Relaxed point defects in BeZn2S3 (Cc)

Each is one defect in a periodic cell, named by the atoms that it adds and removes. Nearby atoms may have rearranged, and its site needn't be the most stable one. Unless it was free, the lattice is the bulk crystal's, which may come from another functional.

P in place of one S atom (Be8PS23Zn16, charge +3), relaxed in r2SCAN+rVV10:
48
Lattice="-5.2673 -5.5267 5.9682 5.2673 -5.5267 -5.9682 7.4333 -5.5267 6.0202" pbc="T T T"
Be 4.272 -6.41 -2.947
S 6.242 -6.428 -2.287
S 3.218 -8.083 -2.221
S 3.193 -4.703 -2.227
Be 3.296 -4.135 -0.313
Be 6.39 -10.255 0.047
Be 0.042 -10.171 -0.015
Zn 6.427 -6.612 -0.028
Zn 3.345 -8.299 0.071
S 8.402 -10.191 0.647
S 2.016 -10.057 0.689
S 5.521 -8.563 0.739
S 2.165 -2.855 0.699
S 4.775 -5.03 0.794
S 11.777 -11.858 0.924
P 3.178 -6.353 1.454
Zn -1.113 -8.255 2.938
Be 5.309 -11.976 2.994
Zn 2.166 -10.123 2.982
Zn 8.454 -10.075 2.974
Zn 5.403 -8.544 3.017
Zn -1.1 -4.539 3.022
Zn 2.128 -2.79 3.014
Zn 5.304 -4.574 3.162
Be 1.955 -6.276 3.264
S 4.06 -6.615 3.456
S 7.319 -11.976 3.622
S 1.096 -8.131 3.623
S 4.305 -13.682 3.704
S 7.516 -8.129 3.712
S -2.243 -6.416 3.652
S 4.293 -10.333 3.874
S 1.049 -4.637 3.913
Zn 6.998 -12.011 5.833
Zn 1.306 -7.902 5.854
Zn -2.134 -6.391 5.944
Zn 4.227 -13.774 6.016
Be 4.292 -10.226 5.993
Zn 7.428 -8.25 5.983
Zn 4.338 -6.534 6.401
S 6.444 -13.992 6.687
S 6.28 -10.098 6.723
S 3.279 -8.513 6.713
S 0.026 -6.361 6.834
S 3.245 -11.844 6.854
Be 3.213 -11.93 8.98
Zn 3.205 -8.372 9.068
S 2.187 -10.288 9.844

P in place of one S atom (Be8PS23Zn16, charge +2, atomic moments summing to 0.6 μB), loosely relaxed in r2SCAN+rVV10:
48
Lattice="-5.2673 -5.5267 5.9682 5.2673 -5.5267 -5.9682 7.4333 -5.5267 6.0202" pbc="T T T"
Be 4.241 -6.368 -2.966
S 3.335 -8.112 -2.329
S 6.258 -6.444 -2.322
S 3.198 -4.753 -2.125
Be 6.314 -10.181 0.028
P 1.852 -10.145 -0.004
Zn 3.119 -8.173 -0.032
Zn 6.341 -6.52 0.041
Zn 0.005 -6.439 -0.001
Be 3.161 -4.674 -0.006
Zn 9.421 -8.218 0.096
S 5.18 -4.606 0.637
S 8.308 -10.115 0.734
S 5.298 -8.463 0.703
S 2.17 -2.969 0.714
S 5.274 -11.827 0.882
S 2.154 -6.308 0.872
Zn 4.859 -4.545 2.851
Zn 8.584 -13.733 3.022
Be 5.335 -11.929 3.014
Zn 8.477 -10.102 3.04
Zn -1.021 -8.423 3.016
Zn 5.348 -8.323 2.994
Be 2.161 -6.402 3.005
Zn -0.968 -4.585 2.975
Zn 2.129 -2.819 3.014
Zn 2.205 -10.114 3.41
S -2.087 -6.507 3.632
S 7.313 -11.976 3.715
S 1.172 -8.143 3.664
S 7.519 -8.111 3.732
S 4.16 -6.479 3.722
S 4.326 -13.626 3.752
S 4.382 -10.245 3.905
S 1.159 -4.744 3.866
Zn 7.421 -8.253 6.024
Zn 1.029 -8.195 6.006
Zn -2.125 -6.58 5.958
Zn 4.153 -6.476 6.042
Be 7.003 -15.716 6.104
Be 4.278 -10.174 6.066
S 6.38 -13.923 6.736
S 6.26 -10.118 6.707
S 3.213 -8.466 6.722
S 3.217 -11.809 6.923
S 6.333 -6.374 6.894
Be 3.363 -12.01 9.053
S 2.739 -10.211 10.219

P in place of one S atom (Be8PS23Zn16, atomic moments summing to 0.6 μB), loosely relaxed in r2SCAN+rVV10:
48
Lattice="-5.2673 -5.5267 5.9682 5.2673 -5.5267 -5.9682 7.4333 -5.5267 6.0202" pbc="T T T"
Be 4.227 -6.411 -2.984
S 3.24 -8.149 -2.324
S 6.227 -6.461 -2.3
S 3.22 -4.737 -2.148
Be 0.023 -10.2 -0.003
Zn 3.109 -8.184 -0.003
Zn 0.002 -6.514 0.027
Zn 6.348 -6.479 0.018
Be 3.196 -4.629 0.004
Zn 0.012 -2.72 -0.004
Be 6.341 -10.165 0.052
S 2.014 -10.129 0.677
S 8.354 -10.124 0.715
S 5.336 -8.44 0.708
S 5.204 -4.597 0.703
S 2.203 -2.89 0.691
S 5.352 -11.845 0.892
P 2.224 -6.284 0.896
Be 5.315 -11.935 3.037
Zn 2.133 -10.117 2.989
Zn 8.491 -10.115 3.035
Zn -1.054 -8.35 2.991
Zn 5.286 -8.341 3.012
Zn -1.04 -4.591 2.986
Zn 5.308 -4.594 3.014
Zn 2.122 -2.822 2.996
Be 2.047 -6.393 3.057
S 4.32 -13.669 3.704
S 7.331 -11.991 3.713
S 1.126 -8.155 3.711
S 7.484 -8.139 3.705
S -2.21 -6.462 3.656
S 4.101 -6.457 3.661
S 4.298 -10.266 3.868
S 1.098 -4.712 3.894
Zn 4.24 -13.768 6.01
Be 4.273 -10.191 6.007
Zn 1.077 -8.239 6.01
Zn -2.079 -6.452 5.98
Zn 4.26 -6.466 5.996
S 6.44 -14.002 6.703
S 6.287 -10.138 6.687
S 3.284 -8.45 6.683
S 6.423 -6.332 6.848
S 3.249 -11.849 6.853
Be 3.224 -11.936 9.001
Zn 3.212 -8.349 8.995
S 2.204 -10.27 9.839

P in place of one S atom (Be16PS47Zn32, charge -1), relaxed in r2SCAN+rVV10:
96
Lattice="4.1842 0 -11.9624 -12.7006 0 -0.052 -6.3503 11.0534 -0.026" pbc="T T T"
Be -8.513 0.872 -11.994
Be -2.168 0.872 -11.968
Zn -5.38 2.747 -11.988
Zn 1.001 2.812 -11.965
Zn -8.479 4.571 -12
Zn -2.154 4.583 -11.985
Be -11.685 6.389 -12.008
Be -5.334 6.402 -11.979
Zn -8.526 8.341 -12.005
Zn -2.153 8.366 -11.969
Zn -5.338 10.102 -11.993
Zn -11.717 10.168 -12.01
S -12.661 8.116 -11.356
P -6.534 0.926 -11.343
S -0.165 0.927 -11.295
S -9.525 2.62 -11.332
S -3.138 2.62 -11.318
S -9.683 6.448 -11.337
S -3.328 6.466 -11.315
S -6.333 8.133 -11.314
S -9.509 10.248 -11.16
S -6.331 4.749 -11.143
S -0.001 4.728 -11.114
S -3.203 10.253 -11.124
Zn -6.373 0.946 -9.102
Zn -12.752 8.261 -9.059
Zn -0.02 0.948 -8.986
Zn -9.545 2.72 -9.031
Zn -3.238 2.69 -9.021
Be -6.389 4.653 -9.004
Be -0.034 4.651 -8.971
Zn -9.555 6.473 -9.027
Zn -3.198 6.467 -9.003
Zn -6.393 8.247 -9.01
Be -9.563 10.19 -9.019
Be -3.199 10.176 -8.982
S -7.373 2.93 -8.304
S -1.034 2.916 -8.304
S -10.735 4.598 -8.343
S -4.382 4.595 -8.324
S -10.552 8.446 -8.341
S -4.2 8.438 -8.309
S -13.913 10.12 -8.338
S -7.558 10.129 -8.333
S -7.396 6.332 -8.155
S -4.226 0.791 -8.127
S 2.137 0.801 -8.118
S -1.04 6.324 -8.132
Be -10.601 0.873 -6.026
Be -4.253 0.87 -6.003
Zn -7.443 2.815 -6.023
Zn -1.086 2.807 -5.997
Zn -10.591 4.579 -6.033
Zn -4.247 4.576 -6.015
Be -13.777 6.392 -6.041
Be -7.427 6.407 -6.013
Zn -10.616 8.34 -6.038
Zn -4.259 8.334 -6.004
Zn -13.781 10.102 -6.05
Zn -7.417 10.115 -6.026
S -11.595 2.608 -5.35
S -11.778 6.452 -5.354
S -14.77 8.118 -5.362
S -8.604 0.928 -5.343
S -2.255 0.927 -5.319
S -5.246 2.607 -5.32
S -5.427 6.451 -5.328
S -8.42 8.143 -5.338
S -8.436 4.746 -5.166
S -11.619 10.256 -5.174
S -5.263 10.255 -5.156
S -2.089 4.725 -5.135
Zn -14.833 8.239 -3.055
Zn -8.497 0.947 -3.018
Zn -2.111 0.94 -3.008
Zn -11.644 2.7 -3.027
Zn -5.313 2.715 -3.013
Be -2.121 4.647 -2.985
Be -8.472 4.663 -3.024
Zn -11.637 6.464 -3.037
Zn -5.288 6.477 -3.011
Zn -8.481 8.247 -3.026
Be -11.656 10.181 -3.028
Be -5.293 10.186 -3.003
S -9.451 2.945 -2.359
S -12.82 4.591 -2.362
S -12.636 8.438 -2.355
S -15.994 10.102 -2.401
S -9.657 10.125 -2.351
S -3.119 2.914 -2.316
S -6.472 4.606 -2.342
S -6.289 8.449 -2.326
S -6.321 0.796 -2.161
S -9.481 6.33 -2.168
S 0.024 0.793 -2.15
S -3.131 6.316 -2.145
